Relaxed surfaces of Cs3Hf3TaGe3O16 (R3m)

Miller indices refer to the conventional cell with roughly a = 11.8 Å, c = 14.5 Å. A slab's termination, or an adsorbate's site, needn't be the most stable one. Unless it was free, the lattice is the bulk crystal's, which may come from another functional.

A (10-11) slab (12 Cs, 12 Ge, 12 Hf, 64 O and 4 Ta atoms), relaxed in r2SCAN with the first 44 atoms held:
104
Lattice="8.2153 0 0 -0.1868 16.4295 0 0 0 32.8084" pbc="T T F"
O 7.373 0.833 12.426
O 0.975 7.158 12.443
O 7.279 9.048 12.426
O 0.882 15.373 12.443
Ge 0.044 4.023 13.339
Cs 4.165 4.004 13.342
Ge 4.1 8.125 13.339
Ge -0.049 12.237 13.339
Cs 4.072 12.219 13.342
Ge 4.007 16.34 13.339
O 1.068 0.795 14.315
O 7.339 7.137 14.315
O 0.975 9.01 14.315
O 7.246 15.352 14.315
O 5.135 0.892 14.432
O 7.288 3.069 14.432
O 1.062 5.048 14.357
O 3.087 7.095 14.357
O 5.042 9.107 14.432
O 7.195 11.284 14.432
O 0.969 13.262 14.357
O 2.993 15.31 14.357
Hf 7.147 1.056 14.521
Ta 1.137 6.999 14.452
Hf 7.053 9.271 14.521
Ta 1.043 15.213 14.452
O 1.062 7.072 16.404
O 0.969 15.287 16.404
O 7.291 0.914 16.543
O 7.198 9.129 16.543
Ge 0.044 8.079 17.441
Ge -0.049 16.293 17.441
Cs 0.095 3.958 17.459
Cs 4.165 8.075 17.459
Cs 0.002 12.173 17.459
Cs 4.072 16.289 17.459
O 1.23 0.848 18.381
O 7.288 6.975 18.381
O 1.137 9.063 18.381
O 7.195 15.19 18.381
Hf 1.34 0.99 20.393
Hf 7.147 6.863 20.393
Hf 1.247 9.205 20.393
Hf 7.053 15.078 20.393
O 7.225 0.869 8.242
O 1.095 15.176 8.384
Ge -0.066 16.257 9.02
Cs 0.08 12.676 9.321
Cs 3.851 16.128 9.27
Cs 7.657 3.263 9.401
Cs 3.903 8.354 9.383
O 6.078 10.201 9.755
O 1.088 0.932 10.17
O 7.114 15.256 10.177
O 6.921 7.421 10.294
O 0.731 9.382 10.299
Ge 7.2 9.162 10.418
Hf 1.247 1.056 12.108
Hf 6.959 15.186 12.11
Hf 7.048 6.832 12.218
O 3.25 9.156 12.223
Hf 1.269 9.318 12.246
O 3.28 0.975 12.311
O 1.121 3.105 12.338
O 7.158 4.872 12.27
O 7.133 13.126 12.284
O 5.053 6.998 12.425
O 4.942 15.239 12.364
O 1.116 11.276 12.46
O 3.25 9.168 20.54
O 3.32 0.786 20.638
O 1.166 2.934 20.621
O 7.264 4.836 20.56
O 5.117 7.028 20.589
O 0.946 7.198 20.568
O 7.249 9.079 20.601
O 1.087 11.257 20.638
O 7.237 13.131 20.627
O 1.026 15.215 20.622
O 7.469 0.744 20.678
O 5.089 15.214 20.678
Ge 0.162 4.009 21.614
Ge 4.132 8.072 21.592
Ge -0.001 12.111 21.674
Ge 4.118 16.247 21.699
Cs 4.055 11.892 22.088
Cs 4.257 4.312 22.217
O 7.349 7.128 22.529
O 0.96 9.009 22.535
Hf 7.086 9.184 22.53
Ta 1.161 15.069 22.466
O 1.159 0.638 22.604
Hf 7.277 0.999 22.618
O 1.171 5.026 22.565
O 3.104 7.071 22.573
O 5.092 9.088 22.649
O 7.41 15.283 22.607
O 5.306 0.784 22.741
O 7.429 2.939 22.661
O 7.182 11.214 22.723
O 1.034 13.19 22.684
O 3.069 15.211 22.687
Ta 1.166 6.999 22.941
O 1.078 7.052 24.675

A (11-20) slab (6 Cs, 6 Ge, 6 Hf, 32 O and 2 Ta atoms), relaxed in r2SCAN with the first 18 atoms held:
52
Lattice="8.2153 0 0 0.1868 11.6825 0 0 0 27.9453" pbc="T T F"
O 0.975 0.054 12.401
O 1.062 2.901 12.524
O 5.042 0.067 12.553
O 1.23 8.717 12.615
Hf 7.053 0.013 12.731
O 7.288 4.36 13.862
O 7.291 7.377 13.876
Cs 4.165 2.929 13.979
Ge 8.259 2.914 13.969
Cs 4.259 8.771 13.966
Ge 8.353 8.755 13.976
O 7.198 1.536 14.069
O 7.381 10.201 14.084
Hf 7.147 5.854 15.214
O 1.137 2.875 15.33
O 5.135 5.908 15.393
O 1.156 8.742 15.421
O 1.068 5.895 15.544
O 6.762 1.715 8.011
Cs 3.842 2.279 8.02
Hf 7.05 0.522 9.335
O 5.317 11.635 9.609
O 0.882 0.05 9.742
O 1.25 2.985 9.71
O 0.626 8.689 9.8
Ge 7.242 8.666 10.427
O 6.094 7.502 10.527
O 3.13 1.358 10.99
Ta 1.211 1.729 10.966
O 7.329 1.46 11.088
Cs 0.196 5.44 11.072
Hf 1.457 10.153 11.131
O 3.409 10.151 11.08
O 7.302 10.276 11.131
Ge 4.354 11.62 11.052
Hf 1.364 4.312 16.815
O 7.208 4.435 16.814
O 3.316 4.31 16.865
Ge 4.261 5.778 16.893
O 7.422 7.301 16.857
Cs 0.289 11.282 16.873
O 3.223 7.2 16.956
Ta 1.305 7.57 16.979
O 6.001 1.661 17.419
Ge 7.149 2.824 17.519
O 0.532 2.848 18.145
O 0.976 5.891 18.203
O 1.343 8.826 18.235
O 5.224 5.793 18.336
Hf 7.144 6.363 18.61
O 6.855 7.557 19.934
Cs 3.936 8.12 19.925

A (10-11) slab (6 Cs, 6 Ge, 6 Hf, 32 O and 2 Ta atoms), relaxed in r2SCAN with the first 24 atoms held:
52
Lattice="8.2153 0 0 0.0934 8.2147 0 0 0 30.7965" pbc="T T F"
O 1.249 1.235 12.415
O 7.478 7.393 12.554
Ge 0.231 0.228 13.452
Cs 4.352 0.232 13.47
Cs 0.282 4.349 13.47
O 7.475 1.332 14.392
O 1.417 7.459 14.392
Hf 7.334 1.444 16.404
Hf 1.527 7.317 16.404
O 7.478 3.467 16.524
O 3.552 7.438 16.524
O 5.322 1.357 16.569
O 1.417 5.306 16.569
O 1.255 1.241 16.668
O 7.653 7.566 16.651
Ge 4.38 0.275 17.564
Ge 0.324 4.377 17.564
Cs 4.446 4.395 17.568
O 7.619 1.262 18.54
O 1.349 7.605 18.54
O 3.367 1.304 18.582
O 1.343 3.352 18.582
O 7.568 5.33 18.657
O 5.416 7.507 18.657
O 7.443 3.356 8.244
O 3.44 7.404 8.244
O 5.284 1.316 8.337
O 1.376 5.268 8.337
Hf 7.28 1.362 8.383
Hf 1.444 7.264 8.383
O 7.592 7.506 8.411
O 1.181 1.167 8.493
Cs 4.423 4.373 9.002
Ge 4.311 0.212 9.265
Ge 0.261 4.309 9.265
O 3.309 1.222 10.332
O 7.53 1.185 10.339
O 1.26 3.295 10.332
O 7.482 5.253 10.344
O 5.338 7.422 10.344
O 1.271 7.517 10.339
Ta 1.41 1.394 10.528
Hf 7.308 7.226 10.589
Ta 1.411 1.396 18.76
Hf 7.438 7.354 18.834
O 1.33 1.314 20.631
O 7.578 7.492 20.789
Cs 4.325 0.239 21.662
Cs 0.288 4.322 21.662
Ge 0.313 0.31 21.847
O 7.531 1.49 22.585
O 1.575 7.513 22.585

A (01-12) slab (12 Cs, 12 Ge, 12 Hf, 64 O and 4 Ta atoms), relaxed in r2SCAN with the first 42 atoms held:
104
Lattice="11.5519 0 0 0 16.4305 0 0 0 28.0028" pbc="T T F"
Hf 1.647 0.975 12.599
Hf 9.905 0.975 12.599
Ge 0 3.928 12.583
O 1.316 7.054 12.64
O 10.236 7.054 12.64
Cs 5.776 8.027 12.602
Hf 1.647 9.19 12.599
Hf 9.905 9.19 12.599
Ge 0 12.144 12.583
O 1.316 15.269 12.64
O 10.236 15.269 12.64
Cs 5.776 16.242 12.602
O 1.468 2.986 12.653
O 10.084 2.986 12.653
O 1.468 11.202 12.653
O 10.084 11.202 12.653
O 0 0.689 13.972
O 0 4.942 14.031
O 0 8.904 13.972
O 0 13.157 14.031
O 2.984 0.831 14.122
O 8.568 0.831 14.122
O 2.984 9.046 14.122
O 8.568 9.046 14.122
Ta 0 6.892 14.167
Ta 0 15.107 14.167
Cs 2.895 3.863 15.516
Cs 8.657 3.863 15.516
O 4.245 6.891 15.462
O 7.307 6.891 15.462
O 1.44 6.966 15.487
O 10.112 6.966 15.487
Ge 2.884 7.984 15.5
Ge 8.667 7.984 15.5
Cs 2.895 12.078 15.516
Cs 8.657 12.078 15.516
O 4.245 15.107 15.462
O 7.307 15.107 15.462
O 1.44 15.181 15.487
O 10.112 15.181 15.487
Ge 2.884 16.2 15.5
Ge 8.667 16.2 15.5
O 5.776 5.327 8.169
O 5.776 13.542 8.169
O 4.263 8.019 8.617
O 7.289 8.019 8.617
O 4.263 16.234 8.617
O 7.289 16.234 8.617
Ta 5.776 6.812 9.099
Ta 5.776 15.028 9.099
O 1.646 6.925 9.696
O 9.906 6.925 9.696
O 1.646 15.14 9.696
O 9.906 15.14 9.696
Cs 2.888 3.872 9.767
Cs 8.664 3.872 9.767
Cs 2.888 12.088 9.767
Cs 8.664 12.088 9.767
Ge 3.2 7.644 9.992
Ge 8.352 7.644 9.992
Ge 3.2 15.86 9.992
Ge 8.352 15.86 9.992
O 4.402 6.442 10.571
O 7.15 6.442 10.571
O 4.402 14.657 10.571
O 7.15 14.657 10.571
Hf 0 6.893 10.893
Hf 0 15.108 10.893
O 3.02 0.782 11.093
O 8.532 0.782 11.093
O 0 4.866 11.118
O 3.02 8.997 11.093
O 8.532 8.997 11.093
O 0 13.082 11.118
O 0 0.748 11.291
O 0 8.963 11.291
O 5.776 4.57 16.724
O 5.776 12.785 16.724
Hf 5.776 6.612 16.819
Hf 5.776 14.827 16.819
O 2.741 0.753 16.966
O 8.811 0.753 16.966
O 2.741 8.968 16.966
O 8.811 8.968 16.966
O 5.776 0.66 17.056
O 5.776 8.876 17.056
Cs 0 8.039 17.871
Cs 0 16.254 17.871
Ge 5.776 3.427 17.997
Ge 5.776 11.642 17.997
O 4.337 6.925 18.254
O 7.215 6.925 18.254
O 4.337 15.14 18.254
O 7.215 15.14 18.254
Hf 4.276 0.634 18.394
Hf 7.276 0.634 18.394
O 4.232 2.846 18.367
O 7.32 2.846 18.367
Hf 4.276 8.849 18.394
Hf 7.276 8.849 18.394
O 4.232 11.062 18.367
O 7.32 11.062 18.367
O 5.776 0.836 19.681
O 5.776 9.051 19.681

A (21-31) slab (9 Cs, 9 Ge, 9 Hf, 48 O and 3 Ta atoms), relaxed in r2SCAN with the first 26 atoms held:
78
Lattice="8.2153 0 0 0.2802 18.4511 0 0 0 26.6354" pbc="T T F"
Hf 1.34 5.91 11.847
O 3.365 6.071 11.9
O 1.249 10.685 11.905
O 7.466 6.243 11.957
O 7.478 15.359 12.022
Ge 4.287 7.476 12.363
Ge 0.324 16.699 12.359
Cs 4.446 16.711 12.374
O 7.568 18.106 12.71
O 7.526 8.795 12.798
O 3.273 8.851 12.817
O 1.23 4.183 12.89
Ta 1.324 8.98 12.859
O 1.162 7.118 13.632
O 1.417 16.237 13.639
O 7.291 2.516 13.668
O 5.229 7.083 13.78
Hf 7.24 6.976 13.932
Ge 0.138 3.793 14.194
Cs 4.259 3.812 14.189
Cs 0.282 13.042 14.198
Hf 7.147 0.651 14.462
O 5.135 0.646 14.648
O 1.249 9.783 14.64
O 7.381 5.134 14.749
O 1.068 0.587 14.788
O 3.375 13.801 7.57
O 8.105 13.75 8.384
Hf 1.667 13.101 8.46
O 0.991 0.253 8.629
O 3.275 16.468 8.753
Cs 3.981 5.696 8.915
Ge 3.778 14.805 8.959
O 7.049 6.857 9.314
O 1.532 11.339 9.259
O 8.098 16.187 9.276
Ta 1.502 17.113 9.306
O 5.305 14.603 9.759
O 6.143 4.132 10.049
O 2.4 14.165 9.967
O 0.811 5.01 10.114
O 7.297 10.072 10.05
Hf 7.27 14.521 10.091
Ge 7.288 5.341 10.157
Ge 0.3 11.203 10.535
Cs 8.189 2.016 10.835
Hf 7.233 8.218 10.796
O 7.746 12.733 10.904
O 5.227 8.108 11.037
Cs 4.334 11.011 10.971
O 1.113 7.951 11.084
O 1.55 17.32 11.167
Hf 1.606 17.112 15.502
O 1.138 3.351 15.552
O 7.431 8.023 15.61
O 3.597 17.186 15.564
O 7.605 17.27 15.579
Ge 4.177 0.195 16.055
Ge 0.433 9.199 16.16
O 7.381 1.378 16.461
O 3.138 1.518 16.495
O 7.756 10.654 16.642
O 7.084 13.831 16.556
O 1.383 15.312 16.557
Ta 1.191 1.743 16.729
Cs 4.29 9.506 16.981
O 1.549 8.558 17.251
O 1.283 18.21 17.324
Hf 7.417 17.948 17.398
O 5.439 18.185 17.422
Cs 0.654 5.605 17.6
Ge 8.272 14.78 17.563
Hf 7.206 12.201 17.748
Cs 4.35 14.977 17.981
O 1.074 2.633 18.25
O 5.475 11.993 18.321
O 7.469 16.144 18.294
O 0.339 13.447 18.685

A (11-20) slab (12 Cs, 12 Ge, 12 Hf, 64 O and 4 Ta atoms), relaxed in r2SCAN:
104
Lattice="11.684 0 0 -0.2627 16.4284 0 0 0 28.1537" pbc="T T F"
O 1.561 9.368 8.374
O 9.709 9.451 8.549
Cs 2.648 12.474 8.457
Cs 8.547 12.492 8.514
Hf 11.516 9.299 9.38
O -0.035 3.019 9.54
O 2.717 15.224 9.617
Ge 2.676 9.168 9.735
O -0.053 11.276 9.726
O 8.357 15.117 9.715
O -0.172 15.437 9.659
Hf 11.662 1.028 9.751
O -0.089 7.207 9.889
O 2.862 7.395 9.923
Ge 8.699 9.238 10
O 3.936 10.23 9.969
O 8.408 7.501 10.126
O 7.575 10.395 10.441
Ta 1.51 15.207 10.936
O 1.401 0.873 11.025
Ge 11.596 3.905 11.045
Hf 9.678 15.112 11.029
Cs 5.773 16.063 11.038
O 10.337 0.851 11.103
O 10.147 4.875 11.145
O 1.317 5.003 11.06
O 1.309 9.116 11.067
O 10.042 13.117 11.106
O 1.291 13.28 11.083
Ta 1.464 6.871 11.15
O 10.203 9.133 11.169
Ge -0.14 12.259 11.159
Hf 9.934 6.83 11.25
Cs 5.658 8.104 11.362
O -0.024 7.258 12.444
O -0.132 15.416 12.359
O 2.793 15.43 12.409
O 0.03 2.943 12.492
O -0.042 11.322 12.63
O 2.671 7.049 12.663
O 8.44 15.24 12.654
Hf 0.045 0.914 12.873
Hf -0.078 9.336 12.862
O 8.863 6.888 12.951
Cs 8.287 11.925 13.337
Cs 2.865 12.129 13.927
Ge 2.777 16.288 13.935
O 4.419 0.941 13.981
O 7.413 0.968 14.013
O 4.232 9.022 13.994
O 7.321 9.064 14.029
Ge 8.488 16.266 14.046
O 1.61 0.849 14.124
Ge 2.777 8.052 14.108
O 1.44 9.182 14.141
O 10.205 0.807 14.159
Cs 8.838 3.915 14.227
Ge 8.75 8.074 14.219
O 10.129 9.155 14.173
Cs 2.576 3.711 14.816
O 2.889 15.102 15.203
Hf 5.895 1.122 15.292
Hf 5.756 9.128 15.28
O 5.931 3.108 15.524
O 2.729 7.025 15.499
O 8.382 15.264 15.491
O 8.766 7.216 15.745
O 5.741 11.158 15.662
O 5.686 15.472 15.71
O 5.841 7.201 15.795
Cs 11.369 16.318 16.792
Hf 3.961 15.045 16.903
O 4.493 0.918 16.985
Ge 5.834 4.045 16.994
O 4.332 4.902 17.048
O 4.174 13.089 17.009
Ta 7.174 15.085 17.003
O 7.282 0.901 17.087
O 7.265 5.065 17.071
Hf 3.968 6.898 17.125
Cs 0.062 7.849 17.115
O 4.364 9.066 17.051
O 7.112 9.087 17.129
Ge 5.623 12.119 17.109
O 7.028 13.218 17.094
Ta 7.483 6.993 17.218
O 1.865 2.181 17.713
O 2.435 15.715 18.028
Ge 2.989 1.024 18.154
O 9.91 2.016 18.184
O 8.573 15.61 18.23
O 5.622 15.421 18.265
Ge 8.649 0.954 18.418
O 5.921 3.061 18.427
O 2.647 6.903 18.439
Hf 5.688 9.242 18.403
O 8.69 7.01 18.537
O 5.802 7.223 18.495
O 5.676 11.233 18.614
Hf 5.806 1.085 18.774
O 3.999 1.237 19.605
Cs 2.836 4.278 19.64
Cs 8.622 4.26 19.697
O 7.535 1.154 19.779
